Relaxed point defects in InSiAs (Imm2)

Each is one defect in a periodic cell, named by the atoms that it adds and removes. Nearby atoms may have rearranged, and its site needn't be the most stable one. Unless it was free, the lattice is the bulk crystal's, which may come from another functional.

One interstitial Ni atom (As16In16NiSi16, charge +1, atomic moments summing to 0.8 μB), loosely relaxed in HSE06:
49
Lattice="8.1587 0 -5.9422 -8.1587 0 -5.9422 0 12.4255 0" pbc="T T T"
In 0.001 1.979 -11.879
In 0.041 10.458 -11.804
As -0.002 4.273 -10.56
As -0.006 8.134 -10.56
Si -0.018 0.029 -10.206
Si -2.04 0.005 -8.919
Si 1.99 0.029 -8.908
In -2.04 4.27 -8.921
In 2.028 4.268 -8.911
In -2.033 8.147 -8.907
In 2.039 8.117 -8.931
Ni 4.077 11.311 -8.466
As -2.026 1.963 -7.596
As 2.032 1.971 -7.582
As 1.982 10.439 -7.597
As -2.002 10.466 -7.604
Si -6.114 6.207 -7.227
Si -2.042 6.206 -7.227
Si 2.04 6.201 -7.222
Si 6.122 6.203 -7.223
In -4.082 2.087 -5.996
Si -4.078 6.229 -5.97
Si -0.002 6.204 -5.976
Si 4.081 6.192 -5.975
In -4.078 10.453 -6
In -0.004 1.98 -5.937
In 4.078 1.952 -5.943
In -0.042 10.46 -5.861
In 4.077 10.445 -5.834
As -4.077 4.307 -4.597
As 0.005 4.273 -4.618
As 4.081 4.254 -4.623
As 0.009 8.135 -4.617
As 4.081 8.123 -4.61
As -4.078 8.179 -4.628
Si -4.081 0.063 -4.402
Si 0.015 0.032 -4.264
Si 4.077 0.025 -4.236
Si -1.993 0.031 -2.967
Si 2.037 0.006 -2.977
In -2.024 4.27 -2.97
In 2.043 4.272 -2.979
In -2.036 8.121 -2.988
In 2.037 8.149 -2.965
As 2.022 1.964 -1.655
As -1.985 10.443 -1.655
As 2.003 10.468 -1.661
As -2.034 1.973 -1.639
Si 0.004 6.204 -0.034

One interstitial Ni atom (As16In16NiSi16), loosely relaxed in HSE06:
49
Lattice="8.1587 0 -5.9422 -8.1587 0 -5.9422 0 12.4255 0" pbc="T T T"
In 0.023 10.447 -11.847
As 0.004 4.219 -10.578
As 0.007 8.114 -10.581
Si 0.014 12.397 -10.183
In -2.039 4.226 -8.933
In 2.029 4.222 -8.913
In -2.024 8.101 -8.926
In 2.044 8.101 -8.925
Si -2.036 12.384 -8.936
Si 2.066 12.406 -8.947
Ni 4.074 11.343 -8.395
As -2.03 1.922 -7.611
As 2.03 1.923 -7.601
As -2.019 10.415 -7.623
As 2 10.397 -7.595
Si -6.115 6.162 -7.233
Si -2.04 6.163 -7.233
Si 2.04 6.163 -7.232
Si 6.122 6.164 -7.233
In 4.078 1.883 -5.969
In -4.08 2.011 -5.984
Si 4.081 6.147 -5.975
Si -4.078 6.188 -5.968
Si 0 6.166 -5.977
In -4.081 10.44 -6.002
In -8.153 1.904 -5.942
In -0.005 1.904 -5.945
In -0.027 10.447 -5.903
In 4.078 10.392 -5.877
As 0 4.217 -4.636
As 4.081 4.195 -4.64
As -4.078 4.252 -4.61
As -0.006 8.114 -4.637
As 4.081 8.083 -4.618
As -4.079 8.151 -4.643
Si -4.079 0.022 -4.389
Si 4.079 12.384 -4.251
Si -0.015 12.399 -4.242
In -2.025 4.219 -2.971
In 2.042 4.225 -2.991
In -2.042 8.102 -2.984
In 2.028 8.101 -2.983
Si -2.069 12.408 -3.006
Si 2.035 12.384 -2.996
As -2.03 1.921 -1.657
As 2.029 1.921 -1.669
As -2.003 10.403 -1.654
As 2.016 10.415 -1.683
Si 0.002 6.167 -0.036

One interstitial Ni atom (As16In16NiSi16, charge +2), loosely relaxed in HSE06:
49
Lattice="8.1587 0 -5.9422 -8.1587 0 -5.9422 0 12.4255 0" pbc="T T T"
In 0.007 1.995 -11.873
In 0.033 10.44 -11.775
As -0.008 4.277 -10.563
As -0.017 8.118 -10.562
Si -0.009 0.039 -10.21
In 2.05 8.079 -8.962
Si -2.026 0.011 -8.894
Si 2 0.043 -8.866
In -2.046 4.279 -8.927
In 2.023 4.275 -8.927
In -2.034 8.13 -8.901
Ni 4.08 11.348 -8.497
As -2.03 1.98 -7.595
As 2.033 1.991 -7.567
As 2.047 10.421 -7.647
As -1.967 10.453 -7.61
Si -6.109 6.196 -7.222
Si -2.042 6.194 -7.222
Si 2.045 6.193 -7.218
Si 6.123 6.199 -7.221
In -4.092 2.094 -6.004
Si -4.075 6.208 -5.977
Si 0 6.196 -5.987
Si 4.085 6.195 -5.972
In -4.07 10.437 -6.017
In -0.025 1.992 -5.929
In 4.074 1.963 -5.924
In -0.025 10.447 -5.835
In 4.073 10.464 -5.786
As -4.072 8.168 -4.656
As -4.079 4.3 -4.595
As 0.009 4.277 -4.621
As 4.083 4.261 -4.623
As 0.028 8.12 -4.623
As 4.085 8.13 -4.609
Si -4.088 0.055 -4.428
Si 0.002 0.038 -4.262
Si 4.072 0.045 -4.204
In -2.022 4.283 -2.987
In 2.049 4.285 -2.989
In -2.037 8.091 -3.018
In 2.046 8.133 -2.961
Si -2.009 0.044 -2.924
Si 2.018 0.013 -2.947
As 2.011 1.988 -1.656
As -2.043 10.429 -1.697
As 1.975 10.456 -1.662
As -2.048 1.998 -1.631
Si 0.007 6.197 -0.045

One interstitial Ni atom (As16In16NiSi16, charge +4), loosely relaxed in HSE06:
49
Lattice="8.1587 0 -5.9422 -8.1587 0 -5.9422 0 12.4255 0" pbc="T T T"
In 0.125 10.412 -11.727
As -0.044 8.094 -10.566
As -0.016 4.253 -10.531
Si -0.1 0.054 -10.216
Si 1.944 0.168 -8.973
In -2.06 4.242 -8.903
In 2.007 4.296 -8.917
In -2.064 8.072 -8.894
In 1.951 8.084 -8.886
Si -2.065 12.403 -8.889
As 2.3 10.547 -7.814
As -1.955 1.905 -7.556
As 2.053 2.032 -7.584
As -1.961 10.411 -7.627
Si -6.115 6.159 -7.199
Si -2.034 6.154 -7.201
Si 2.049 6.18 -7.192
Si 6.118 6.18 -7.19
In -4.078 2.16 -6.144
In -4.079 10.414 -6.08
Si -4.074 6.086 -5.988
Si 0.001 6.16 -5.969
Si 4.083 6.191 -5.95
In 0.065 2.005 -5.917
In 4.076 1.96 -5.933
In 8.091 2 -5.923
In -0.128 10.419 -5.784
In 4.079 10.49 -5.765
As -4.069 8.085 -4.664
As 4.083 4.242 -4.616
As 0.022 4.262 -4.586
As 0.053 8.097 -4.629
As 4.084 8.134 -4.614
As -4.078 4.227 -4.548
Si 0.083 0.058 -4.268
Si 4.072 0.066 -4.19
Si -4.089 12.123 -4.087
Ni -4.082 9.95 -3.258
Si -1.966 0.174 -3.031
In 2.068 4.246 -2.961
In -2.004 4.299 -2.977
In 2.07 8.076 -2.954
In -1.933 8.088 -2.937
Si 2.05 12.405 -2.947
As -2.307 10.55 -1.873
As 1.959 10.414 -1.683
As 1.959 1.908 -1.613
As -2.06 2.038 -1.642
Si 0.006 6.156 -0.023

One interstitial Ni atom (As16In16NiSi16, charge +3, atomic moments summing to 1.1 μB), loosely relaxed in HSE06:
49
Lattice="8.1587 0 -5.9422 -8.1587 0 -5.9422 0 12.4255 0" pbc="T T T"
In 0.029 10.436 -11.822
As -0.044 8.121 -10.585
As -0.011 4.244 -10.532
Si -0.045 0.023 -10.223
Si -2.045 0.012 -8.927
Si 1.986 0.087 -8.946
In -2.057 4.239 -8.9
In 2.029 4.254 -8.917
In -2.059 8.11 -8.882
In 1.934 8.088 -8.875
As 2.093 10.511 -7.661
As -2.017 1.93 -7.569
As 2.039 1.98 -7.574
As -1.978 10.455 -7.634
Si -6.109 6.173 -7.205
Si -2.04 6.17 -7.208
Si 2.046 6.166 -7.205
Si 6.126 6.169 -7.202
In -4.077 10.493 -6.075
In -4.086 1.931 -6.003
Si -4.076 6.093 -5.959
Si -0.001 6.153 -5.963
Si 4.084 6.186 -5.958
In 0.012 1.975 -5.935
In 4.075 1.953 -5.936
In 8.135 1.977 -5.935
In -0.035 10.438 -5.873
In 4.076 10.481 -5.829
As -4.075 4.183 -4.582
As 0.021 4.244 -4.59
As 4.086 4.245 -4.616
As -4.074 8.129 -4.646
As 0.053 8.116 -4.649
As 4.083 8.138 -4.627
Si 0.031 0.023 -4.274
Si 4.072 0.037 -4.224
Si -4.085 12.373 -4.215
Ni -4.079 10.088 -3.199
Si 2.031 0.013 -2.983
Si -2.003 0.088 -2.997
In 2.068 4.245 -2.961
In -2.019 4.262 -2.977
In -1.932 8.091 -2.933
In 2.062 8.113 -2.942
As -2.087 10.51 -1.708
As 1.981 10.457 -1.687
As 2.009 1.934 -1.629
As -2.047 1.989 -1.633
Si 0.008 6.158 -0.015
